Relaxed structures from a DFT study of these cases:
- an N vacancy with added 2 H near the interface of SiO2 on GaN(1-100)
- an N vacancy near the interface of SiO2 on GaN(1-100)

They can include metastable forms and reference structures, such as a clean host or a free molecule. Learned potentials proposed many of the starting structures, and made any amorphous part.

A periodic cell (Ga80H6N79O70Si35, charge -1), relaxed in r2SCAN:
270
Lattice="12.7344 0 0 0 10.3688 0 -0.7418 0.9081 25.2844" pbc="T T T"
N 10.89 4.705 0.427
Ga 10.907 2.73 0.595
N 4.574 4.848 0.623
Ga 10.933 7.935 0.645
Ga 1.394 8.044 0.615
N 10.855 9.89 0.635
N 1.468 10.034 0.594
Ga 1.405 2.797 0.678
N 7.711 4.615 0.697
N 1.395 4.751 0.663
Ga 7.741 8.02 0.681
Ga 4.596 2.89 0.798
Ga 4.55 8.068 0.802
N 4.625 10.022 0.817
Ga 7.736 2.703 0.942
N 7.701 9.989 0.892
Ga 12.523 0.239 1.493
Ga 12.483 5.425 1.476
N 12.514 2.189 1.567
Ga 9.335 5.367 1.552
Ga 2.967 5.483 1.594
N 9.34 7.315 1.614
N 12.547 7.378 1.581
Ga 9.35 0.214 1.717
Ga 2.989 0.287 1.69
N 2.984 2.238 1.673
N 9.407 2.158 1.721
Ga 6.17 5.433 1.652
N 2.923 7.425 1.67
N 6.162 7.376 1.669
Ga 6.151 0.273 1.83
N 6.115 2.211 1.824
N 12.504 4.787 3.343
Ga 12.512 2.825 3.413
N 2.973 4.811 3.426
N 9.346 4.777 3.414
Ga 12.528 8.009 3.421
N 12.526 9.973 3.364
Ga 9.373 2.826 3.52
Ga 2.968 2.856 3.499
N 6.155 4.804 3.483
Ga 2.941 8.027 3.502
Ga 6.155 8.005 3.51
Ga 9.345 7.975 3.456
N 9.349 9.933 3.514
N 2.965 9.984 3.491
Ga 6.15 2.856 3.602
N 6.146 9.953 3.596
Ga 1.352 5.429 4.338
Ga 10.945 5.423 4.346
Ga 1.35 0.249 4.37
Ga 7.766 0.234 4.445
Ga 10.961 0.227 4.375
N 1.358 2.204 4.367
N 4.539 2.203 4.445
N 7.775 2.193 4.439
N 10.963 2.184 4.402
Ga 4.551 5.445 4.396
Ga 7.768 5.427 4.39
N 1.353 7.38 4.399
N 4.543 7.39 4.409
N 7.754 7.37 4.399
N 10.949 7.372 4.369
Ga 4.538 0.25 4.454
Ga 1.364 2.83 6.215
Ga 10.943 2.836 6.235
N 1.365 4.786 6.178
N 4.572 4.792 6.22
N 7.764 4.791 6.223
N 10.935 4.79 6.188
Ga 1.364 8.01 6.247
Ga 7.738 8.018 6.239
Ga 10.941 8.013 6.218
N 1.36 9.967 6.202
N 10.94 9.968 6.208
Ga 4.555 2.84 6.269
Ga 7.767 2.839 6.269
Ga 4.545 8.016 6.26
N 4.542 9.966 6.261
N 7.748 9.969 6.259
N 2.954 2.182 7.126
N 12.519 2.188 7.142
Ga 2.961 5.423 7.123
Ga 12.519 5.427 7.143
N 9.338 7.381 7.114
Ga 9.352 10.621 7.143
N 6.165 2.198 7.157
N 9.357 2.208 7.176
Ga 6.169 5.43 7.154
Ga 9.359 5.431 7.156
N 2.957 7.374 7.168
N 6.144 7.381 7.166
N 12.514 7.376 7.165
Ga 2.941 10.597 7.161
Ga 6.143 10.609 7.16
Ga 12.521 10.601 7.156
N 2.988 4.761 8.93
Ga 9.321 8.041 8.938
Ga -0.209 2.834 8.978
Ga 2.965 2.808 8.961
Ga 6.171 2.846 8.993
Ga 9.351 2.865 9.024
N -0.217 4.786 8.972
N 6.194 4.799 8.987
N 9.365 4.808 8.997
Ga -0.215 7.999 9.036
Ga 2.943 7.992 9.045
Ga 6.124 8.015 9.021
N 2.95 9.939 8.974
N -0.24 9.955 8.976
N 6.135 9.965 8.973
N 9.328 10.001 8.965
N 1.377 2.103 9.82
N 4.576 2.165 9.853
N 10.942 2.255 9.941
Ga 1.399 5.409 9.88
Ga 4.568 5.419 9.876
Ga 7.788 5.433 9.948
N 7.751 7.387 9.883
N 10.866 7.391 9.861
Ga 1.361 10.505 9.941
Ga 4.534 10.573 9.905
Ga 7.72 10.643 9.87
Ga 10.922 10.67 9.88
N 7.75 2.234 9.951
Ga 10.952 5.445 9.969
N 1.375 7.345 9.963
N 4.539 7.37 9.985
Ga 1.43 2.763 11.61
N 1.516 4.671 11.627
Ga 4.569 2.82 11.66
N 4.629 4.771 11.67
Ga 7.76 8.063 11.686
Ga 10.788 8.15 11.65
N 1.355 9.795 11.745
N 4.523 9.931 11.714
N 7.694 10.011 11.667
N 10.848 10.076 11.686
Ga 7.74 2.892 11.809
Ga 11.017 2.916 11.802
N 7.859 4.832 11.814
N 11.038 4.895 11.839
Ga 4.567 7.998 11.874
Ga 1.264 7.765 12.012
H 12.206 7.826 12.136
N 2.994 2.128 12.517
N -0.125 2.056 12.593
N 9.369 2.249 12.645
N 6.258 7.34 12.648
Ga 9.276 10.693 12.578
N 6.126 2.153 12.717
Ga 3.042 5.388 12.653
Ga 6.191 5.391 12.655
N 9.316 7.512 12.747
Ga -0.233 10.419 12.661
Ga 2.921 10.502 12.707
Ga 6.104 10.556 12.659
Ga 0.093 5.475 12.767
Ga 9.453 5.517 12.842
N 3.257 7.297 13.175
H 9.37 2.521 13.63
H 11.818 6.855 13.81
Si 2.939 2.796 14.144
O 2.924 4.386 14.139
Si 0.1 2.696 14.206
O -0.116 4.273 14.181
O 6.017 4.424 14.188
O -0.268 9.306 14.159
O 6.016 9.554 14.186
O 9.069 9.915 14.182
H 2.844 10.197 14.189
Si 5.796 2.849 14.32
Si 6.328 7.986 14.291
Si 9.133 8.327 14.345
O 9.49 5.135 14.638
O 1.56 2.229 14.781
O 4.329 2.32 14.82
Si 11.882 7.962 14.804
Si 3.667 7.436 14.913
O 11.73 1.849 15.048
O 7.773 7.696 14.958
O 5.252 7.071 15.071
O 10.353 8.022 15.342
O 6.748 2.212 15.428
O 3.683 8.894 15.704
O 2.824 6.452 15.899
O -0.028 7.32 16.017
Si 9.426 4.738 16.189
O 10.406 3.497 16.523
Si 11.405 2.265 16.568
O 7.966 4.184 16.599
Si 7.31 2.743 16.838
O 8.248 1.489 17.177
O 0.049 2.72 17.269
O 9.791 5.845 17.317
Si 3.913 9.171 17.29
O 10.796 1.024 17.405
Si 2.793 6.444 17.528
Si 0.086 7.617 17.596
O 0.402 9.206 17.668
O 2.821 10.317 17.668
O 3.65 7.734 18.009
O 5.304 9.643 18.011
O 6.296 2.977 18.064
O 1.28 6.631 18.082
Si 9.382 1.053 18.193
O 3.451 5.124 18.192
O 11.51 7.361 18.486
Si 1.477 10.041 18.522
Si 10.151 6.523 18.729
Si 0.442 2.547 18.821
O 9.07 9.978 18.777
O 0.876 1.029 19.112
O 1.624 3.548 19.136
O 8.914 7.455 19.194
O 9.424 2.192 19.349
Si 3.114 4.035 19.349
O 4.128 2.786 19.351
Si 5.72 2.566 19.504
Si 5.648 9.857 19.605
O 1.861 9.062 19.722
O 6.05 1.033 19.844
O 11.943 2.957 19.761
Si 8.572 8.884 19.841
O 10.438 5.545 20.008
O 6.962 9.001 20.055
Si 10.614 2.361 20.435
O 4.348 9.553 20.552
O 6.335 3.436 20.737
O 3.188 4.646 20.836
O 10.962 0.876 20.936
O 3.302 7.22 20.885
Si 2.945 8.776 20.857
O 8.171 5.274 21.207
O 5.502 5.867 21.227
O 9.447 9.092 21.21
Si 9.766 5.013 21.382
O 10.091 3.428 21.526
Si 3.899 5.896 21.525
Si 6.671 4.785 21.555
O 12.082 8.954 21.791
Si 10.744 9.891 21.79
O 2.096 9.119 22.182
O 10.362 5.704 22.755
Si 0.606 9.267 22.803
O 3.492 5.815 23.102
O 0.332 10.857 23.113
O 6.644 4.675 23.179
O 10.541 10.43 23.296
O 2.639 0.907 23.834
O 8.221 11.048 23.811
O 8.268 6.581 23.928
O 5.437 11.089 23.878
Si 9.873 6.451 24.118
O 5.635 6.842 24.136
O 0.554 8.411 24.169
Si 9.755 1.037 24.276
Si 1.101 1.288 24.257
Si 6.888 5.853 24.253
O 10.1 2.602 24.362
O 0.783 2.851 24.357
Si 4.042 6.641 24.367
O 10.427 7.921 24.358
Si 6.872 1.178 24.537
Si 4.039 1.316 24.495
O 4.087 2.912 24.537
O 3.478 8.12 24.513
H 7.064 8.738 24.456
O 6.979 2.75 24.659
H 0.683 6.005 24.984

A periodic cell (Ga80H6N79O70Si35, charge -1), relaxed in r2SCAN:
270
Lattice="12.7344 0 0 0 10.3688 0 -0.7418 0.9081 25.2844" pbc="T T T"
N 10.878 4.707 0.42
Ga 10.896 2.732 0.586
N 4.564 4.856 0.618
Ga 10.922 7.938 0.638
Ga 1.385 8.048 0.611
N 10.844 9.891 0.625
N 1.46 10.039 0.584
Ga 1.395 2.802 0.669
N 7.699 4.62 0.689
N 1.385 4.755 0.654
Ga 7.728 8.025 0.67
Ga 4.587 2.897 0.79
Ga 4.541 8.077 0.799
N 4.616 10.03 0.807
Ga 7.725 2.707 0.931
N 7.69 9.994 0.88
Ga 12.513 0.243 1.484
Ga 9.322 5.371 1.546
Ga 12.474 5.428 1.468
N 12.505 2.193 1.556
Ga 6.16 5.439 1.649
Ga 2.957 5.488 1.588
N 9.326 7.318 1.601
N 12.537 7.381 1.571
Ga 9.338 0.218 1.706
Ga 2.98 0.293 1.682
N 2.974 2.243 1.662
N 9.396 2.162 1.71
N 2.915 7.43 1.662
N 6.152 7.382 1.662
Ga 6.142 0.278 1.821
N 6.105 2.216 1.814
N 12.492 4.789 3.333
Ga 12.501 2.828 3.403
N 2.962 4.814 3.417
N 9.331 4.78 3.404
Ga 9.327 7.979 3.443
Ga 12.516 8.012 3.411
N 12.515 9.976 3.353
Ga 9.359 2.829 3.51
Ga 2.958 2.86 3.49
N 6.143 4.808 3.476
Ga 2.932 8.03 3.495
Ga 6.143 8.009 3.505
N 9.333 9.936 3.501
N 2.956 9.988 3.48
Ga 6.139 2.86 3.594
N 6.134 9.957 3.586
Ga 1.341 5.432 4.328
Ga 10.93 5.425 4.334
N 10.931 7.374 4.345
Ga 7.752 0.237 4.438
Ga 10.946 0.231 4.361
Ga 1.341 0.252 4.358
Ga 4.528 0.253 4.448
N 1.347 2.207 4.355
N 4.529 2.206 4.436
N 7.763 2.195 4.43
N 10.95 2.186 4.388
Ga 4.54 5.448 4.39
Ga 7.754 5.43 4.386
N 1.343 7.382 4.383
N 4.532 7.393 4.404
N 7.74 7.373 4.394
Ga 1.354 2.833 6.204
Ga 10.927 2.838 6.222
N 1.356 4.787 6.166
N 4.561 4.794 6.212
N 7.748 4.793 6.216
N 10.917 4.79 6.174
Ga 1.354 8.012 6.23
Ga 7.721 8.019 6.239
Ga 10.914 8.015 6.192
N 1.351 9.969 6.188
N 7.73 9.97 6.25
N 10.922 9.97 6.19
Ga 4.545 2.842 6.262
Ga 7.752 2.842 6.262
Ga 4.534 8.017 6.259
N 4.532 9.968 6.254
N 2.943 2.181 7.115
N 12.506 2.191 7.123
Ga 2.95 5.428 7.114
Ga 9.344 5.435 7.147
Ga 12.503 5.425 7.124
N 9.321 7.384 7.106
N 12.491 7.372 7.109
Ga 9.334 10.621 7.13
Ga 12.506 10.607 7.13
N 6.152 2.199 7.152
N 9.344 2.207 7.164
Ga 6.155 5.433 7.152
N 2.943 7.377 7.162
N 6.128 7.384 7.171
Ga 2.931 10.597 7.152
Ga 6.129 10.609 7.161
Ga 2.959 2.81 8.949
N 2.981 4.763 8.918
Ga 9.311 8.037 8.945
N -0.257 9.957 8.945
N 9.307 9.999 8.95
Ga -0.225 2.836 8.96
Ga 6.158 2.847 8.991
Ga 9.336 2.867 9.011
N -0.232 4.781 8.952
N 6.179 4.799 8.984
N 9.348 4.807 8.985
Ga -0.263 7.997 8.961
Ga 2.925 7.99 9.049
Ga 6.106 8.014 9.036
N 2.941 9.938 8.967
N 6.121 9.966 8.976
N 1.364 2.107 9.802
N 10.858 7.388 9.84
Ga 10.899 10.666 9.847
N 4.563 2.163 9.851
N 7.739 2.233 9.946
N 10.929 2.253 9.922
Ga 1.385 5.404 9.857
Ga 4.553 5.421 9.881
Ga 7.774 5.436 9.94
N 1.317 7.338 9.876
N 7.74 7.388 9.885
Ga 1.347 10.514 9.901
Ga 4.521 10.569 9.912
Ga 7.709 10.641 9.87
Ga 10.939 5.452 9.95
N 4.517 7.371 10
Ga 1.452 2.772 11.588
N 1.531 4.668 11.605
Ga 4.563 2.828 11.658
N 4.618 4.775 11.674
Ga 7.815 8.057 11.69
Ga 11.051 8.126 11.694
N 1.336 9.812 11.72
N 4.516 9.919 11.722
N 7.696 10.007 11.67
N 10.836 10.1 11.66
Ga 7.733 2.899 11.802
Ga 10.992 2.925 11.778
N 7.851 4.839 11.807
N 11.022 4.879 11.819
Ga 0.773 7.79 11.785
Ga 4.55 7.981 11.912
N 2.993 2.111 12.512
Ga -0.244 10.51 12.5
N -0.129 2.093 12.581
N 9.359 2.253 12.643
Ga 9.272 10.694 12.557
N 6.125 2.154 12.713
Ga 0.099 5.443 12.73
Ga 3.024 5.433 12.669
Ga 6.182 5.407 12.652
N 6.293 7.352 12.659
N 9.414 7.526 12.726
Ga 2.909 10.469 12.7
Ga 6.1 10.552 12.654
Ga 9.451 5.534 12.812
N 3.35 7.251 13.26
H 9.355 2.53 13.626
H 12.057 7.118 13.747
Si 2.946 2.792 14.129
O 2.89 4.376 14.126
Si 0.118 2.696 14.2
O -0.165 4.256 14.194
O 6.013 4.433 14.184
O 6.056 9.57 14.195
O 9.191 9.916 14.178
H 2.799 10.178 14.186
Si 5.8 2.857 14.312
Si 6.372 8.001 14.299
Si 9.19 8.322 14.314
O -0.342 9.551 14.385
O 9.446 5.201 14.629
O 1.571 2.22 14.78
O 4.334 2.326 14.815
Si 3.747 7.401 14.947
O 7.831 7.726 14.941
Si 11.895 7.995 14.891
H 12.233 10.289 15.012
O 11.827 1.754 15.086
O 5.345 7.1 15.154
O 6.761 2.235 15.425
O 10.371 8.007 15.381
O 3.71 8.88 15.72
O 2.911 6.423 15.956
O 0.031 7.368 16.061
Si 9.401 4.743 16.158
O 10.332 3.432 16.343
Si 11.382 2.273 16.555
O 7.95 4.212 16.634
Si 7.298 2.76 16.846
O 8.235 1.504 17.196
O -0.045 2.828 17.308
O 9.872 5.781 17.319
Si 3.943 9.186 17.293
O 10.789 1.012 17.372
Si 2.859 6.457 17.577
Si 0.137 7.627 17.655
O 0.413 9.228 17.698
O 2.84 10.333 17.651
O 5.325 9.675 18.019
O 6.27 2.969 18.065
O 1.336 6.65 18.122
O 3.684 7.767 18.053
Si 9.385 1.063 18.189
O 3.519 5.151 18.264
O 11.544 7.342 18.504
Si 1.506 10.082 18.521
Si 10.178 6.503 18.724
Si 0.434 2.604 18.831
O 9.085 9.995 18.787
O 0.887 1.081 19.054
O 1.634 3.596 19.091
O 8.94 7.457 19.142
O 9.48 2.227 19.315
O 4.117 2.767 19.378
Si 3.128 4.037 19.375
Si 5.714 2.56 19.514
Si 5.668 9.855 19.616
O 1.882 9.125 19.738
O 11.986 2.973 19.847
Si 8.593 8.872 19.826
O 6.062 1.033 19.871
O 10.438 5.54 20.017
O 6.984 8.99 20.044
Si 10.626 2.368 20.452
O 4.378 9.528 20.568
O 6.332 3.447 20.731
O 10.943 0.869 20.929
O 3.174 4.623 20.873
O 3.269 7.207 20.866
Si 2.958 8.776 20.864
O 8.158 5.293 21.198
O 5.481 5.873 21.224
O 9.467 9.06 21.196
Si 9.75 5.014 21.387
O 10.059 3.425 21.53
Si 6.659 4.798 21.55
Si 3.879 5.896 21.531
O 12.092 8.955 21.782
Si 10.748 9.88 21.787
O 2.107 9.11 22.19
O 10.35 5.702 22.755
Si 0.612 9.267 22.801
O 3.471 5.833 23.105
O 0.331 10.857 23.102
O 6.637 4.683 23.172
O 10.534 10.426 23.288
O 2.632 0.917 23.823
O 8.213 11.05 23.798
O 8.258 6.589 23.921
O 5.428 11.098 23.865
Si 9.862 6.455 24.116
O 5.624 6.848 24.125
Si 1.094 1.293 24.249
Si 6.878 5.861 24.249
O 0.549 8.411 24.164
Si 9.747 1.036 24.268
O 0.771 2.855 24.345
O 10.419 7.924 24.35
O 10.095 2.601 24.351
Si 4.033 6.653 24.368
H 7.045 8.747 24.445
Si 6.865 1.183 24.526
Si 4.032 1.324 24.487
O 4.08 2.921 24.527
O 3.474 8.135 24.509
O 6.975 2.755 24.646
H 0.673 6.011 24.976

A periodic cell (Ga80H6N79O70Si35, net moment 1 μB), relaxed in r2SCAN:
270
Lattice="12.7344 0 0 0 10.3688 0 -0.7418 0.9081 25.2844" pbc="T T T"
N 10.887 4.705 0.43
Ga 10.905 2.731 0.591
N 4.571 4.849 0.626
Ga 10.932 7.937 0.641
Ga 1.393 8.048 0.613
N 10.854 9.89 0.632
N 1.467 10.038 0.595
Ga 1.403 2.801 0.676
N 7.707 4.618 0.7
N 1.393 4.754 0.665
Ga 7.739 8.022 0.678
Ga 4.594 2.893 0.797
Ga 4.548 8.07 0.796
N 4.623 10.024 0.816
Ga 7.734 2.705 0.941
N 7.699 9.99 0.891
Ga 12.521 0.243 1.487
Ga 9.332 5.369 1.55
Ga 12.481 5.429 1.472
N 12.513 2.193 1.568
Ga 2.966 5.487 1.592
N 9.339 7.317 1.615
N 12.545 7.381 1.582
Ga 9.348 0.215 1.711
Ga 2.988 0.291 1.685
N 2.982 2.242 1.675
N 9.406 2.16 1.722
Ga 6.166 5.436 1.651
N 2.922 7.429 1.67
N 6.16 7.379 1.669
Ga 6.15 0.275 1.825
N 6.112 2.213 1.826
N 12.504 4.792 3.347
Ga 12.511 2.83 3.409
N 2.971 4.818 3.431
N 9.344 4.781 3.418
Ga 12.528 8.015 3.416
N 12.526 9.979 3.365
Ga 9.372 2.83 3.516
Ga 2.967 2.863 3.496
N 6.151 4.81 3.49
Ga 2.942 8.034 3.496
Ga 6.157 8.009 3.505
Ga 9.345 7.979 3.451
N 9.349 9.937 3.514
N 2.966 9.991 3.491
Ga 6.149 2.861 3.6
N 6.148 9.958 3.597
Ga 1.351 5.437 4.335
Ga 10.943 5.428 4.341
Ga 7.767 0.239 4.44
Ga 10.961 0.233 4.368
Ga 1.351 0.258 4.361
Ga 4.541 0.258 4.447
N 1.357 2.213 4.372
N 4.538 2.212 4.45
N 7.775 2.198 4.442
N 10.962 2.189 4.405
Ga 7.766 5.432 4.388
Ga 4.547 5.452 4.396
N 1.354 7.388 4.399
N 4.544 7.396 4.41
N 7.756 7.375 4.402
N 10.951 7.377 4.371
Ga 1.363 2.845 6.211
Ga 10.941 2.843 6.23
N 1.364 4.8 6.187
N 4.563 4.804 6.234
N 7.76 4.797 6.23
N 10.934 4.797 6.195
Ga 1.369 8.025 6.234
Ga 4.551 8.028 6.249
Ga 7.743 8.024 6.235
Ga 10.943 8.021 6.21
N 1.365 9.982 6.201
N 10.943 9.975 6.21
Ga 7.766 2.845 6.266
Ga 4.555 2.852 6.267
N 4.548 9.978 6.261
N 7.752 9.975 6.262
Ga 9.355 0.256 7.139
N 2.952 2.204 7.136
N 12.519 2.203 7.149
Ga 2.953 5.439 7.131
Ga 12.516 5.439 7.139
N 9.344 7.386 7.119
Ga 2.948 10.619 7.146
Ga 12.523 10.616 7.141
N 6.164 2.208 7.162
N 9.357 2.211 7.179
Ga 6.165 5.44 7.152
Ga 9.356 5.436 7.15
N 2.961 7.39 7.166
N 6.146 7.391 7.167
N 12.522 7.388 7.165
Ga 6.148 10.62 7.155
Ga 9.332 8.042 8.936
Ga 2.967 2.84 8.96
Ga -0.218 2.852 8.974
Ga 6.169 2.857 8.991
Ga 9.344 2.861 9.018
N -0.222 4.805 8.986
N 2.963 4.794 8.964
N 6.178 4.81 8.996
N 9.358 4.806 9.002
Ga -0.203 8.021 9.014
Ga 2.966 8.027 9.016
Ga 6.135 8.029 9.01
N -0.221 9.976 8.973
N 2.96 9.974 8.97
N 6.143 9.979 8.978
N 9.338 9.999 8.97
N 1.374 2.169 9.843
N 4.571 2.192 9.862
N 10.939 2.242 9.944
Ga 1.375 5.45 9.898
Ga 4.558 5.448 9.88
Ga 7.776 5.433 9.939
N 7.759 7.387 9.875
N 10.891 7.387 9.859
Ga 1.375 10.573 9.907
Ga 4.546 10.6 9.9
Ga 7.731 10.645 9.87
Ga 10.933 10.655 9.874
N 7.746 2.234 9.954
Ga 10.939 5.441 9.955
N 1.401 7.388 9.958
N 4.544 7.398 9.983
Ga 1.404 2.816 11.633
Ga 4.566 2.852 11.662
N 1.402 4.785 11.711
N 4.579 4.807 11.685
Ga 7.775 8.059 11.668
Ga 10.864 8.097 11.653
N 1.392 9.898 11.72
N 4.534 9.963 11.717
N 7.715 10.005 11.675
N 10.893 10.025 11.688
Ga 7.729 2.876 11.809
Ga 10.979 2.86 11.796
N 7.822 4.818 11.809
N 10.97 4.846 11.841
Ga 1.399 7.947 11.908
Ga 4.58 8.028 11.86
H 12.364 7.638 12.063
N 2.979 2.199 12.524
N -0.137 2.06 12.612
N 6.261 7.354 12.633
Ga -0.212 10.431 12.649
Ga 9.302 10.646 12.586
N 6.114 2.167 12.722
N 9.352 2.206 12.653
Ga 3.008 5.426 12.684
Ga 6.164 5.403 12.653
N 9.348 7.474 12.708
Ga 2.954 10.578 12.707
Ga 6.123 10.571 12.661
Ga -0.115 5.272 12.825
Ga 9.381 5.483 12.841
N 3.199 7.348 13.163
H 9.362 2.478 13.639
H 12.128 6.712 13.811
O -0.209 9.206 14.078
Si 2.925 2.837 14.165
O 2.855 4.425 14.168
O 6.002 4.446 14.189
O 6.059 9.569 14.188
O 9.174 9.851 14.192
H 2.854 10.237 14.181
Si 0.083 2.616 14.257
Si 5.793 2.87 14.328
O -0.206 4.186 14.29
Si 6.346 7.997 14.278
Si 9.179 8.259 14.31
O 9.459 5.117 14.631
O 1.568 2.215 14.797
O 4.318 2.362 14.824
Si 11.984 7.895 14.801
Si 3.654 7.482 14.928
O 7.799 7.671 14.922
O 5.237 7.093 15.025
O 11.759 1.705 15.077
O 10.433 7.852 15.23
O 6.743 2.224 15.428
O 3.697 8.934 15.71
O 2.829 6.484 15.907
O 0.04 7.304 16.042
Si 9.415 4.694 16.183
O 10.353 3.4 16.415
Si 11.37 2.191 16.571
O 7.949 4.181 16.622
Si 7.292 2.736 16.856
O 8.221 1.475 17.187
O -0.015 2.709 17.279
O 9.844 5.774 17.315
Si 3.921 9.194 17.308
O 10.761 0.964 17.417
Si 2.817 6.451 17.546
Si 0.111 7.611 17.631
O 0.403 9.204 17.679
O 2.816 10.327 17.674
O 3.673 7.746 18.007
O 5.311 9.663 18.022
O 6.269 2.964 18.071
O 1.308 6.635 18.116
Si 9.35 1.038 18.212
O 3.474 5.124 18.189
O 11.513 7.34 18.474
Si 1.476 10.047 18.535
Si 10.157 6.494 18.725
Si 0.426 2.551 18.823
O 9.027 9.973 18.802
O 0.869 1.034 19.112
O 1.622 3.555 19.073
O 8.914 7.438 19.152
O 9.428 2.207 19.333
Si 3.108 4.034 19.343
O 4.118 2.78 19.374
Si 5.712 2.556 19.523
Si 5.652 9.851 19.624
O 1.865 9.062 19.726
O 11.948 2.953 19.792
Si 8.56 8.849 19.847
O 6.059 1.026 19.863
O 10.436 5.536 20.015
O 6.95 8.965 20.067
Si 10.604 2.355 20.441
O 4.345 9.555 20.559
O 6.339 3.427 20.745
O 3.149 4.653 20.827
O 10.926 0.858 20.922
O 3.299 7.221 20.89
Si 2.944 8.777 20.869
O 8.162 5.28 21.206
O 5.483 5.848 21.223
O 9.449 9.045 21.207
Si 9.755 5.006 21.389
O 10.071 3.419 21.529
Si 3.882 5.888 21.526
Si 6.665 4.782 21.558
O 12.081 8.953 21.787
Si 10.732 9.873 21.786
O 2.091 9.125 22.187
O 10.354 5.696 22.759
Si 0.598 9.27 22.805
O 3.483 5.809 23.105
O 0.323 10.86 23.115
O 6.643 4.678 23.182
O 10.531 10.422 23.289
O 2.635 0.91 23.833
O 8.217 11.049 23.809
O 8.265 6.585 23.934
O 5.434 11.091 23.877
Si 9.87 6.45 24.119
O 5.628 6.843 24.136
O 0.546 8.412 24.17
Si 9.752 1.036 24.271
Si 1.098 1.292 24.254
Si 6.884 5.857 24.255
O 10.102 2.6 24.36
O 0.78 2.854 24.357
Si 4.036 6.639 24.365
O 10.429 7.918 24.359
Si 6.869 1.18 24.535
Si 4.036 1.319 24.492
O 4.085 2.914 24.537
O 3.47 8.118 24.513
H 7.062 8.737 24.454
O 6.978 2.752 24.659
H 0.681 6.008 24.986
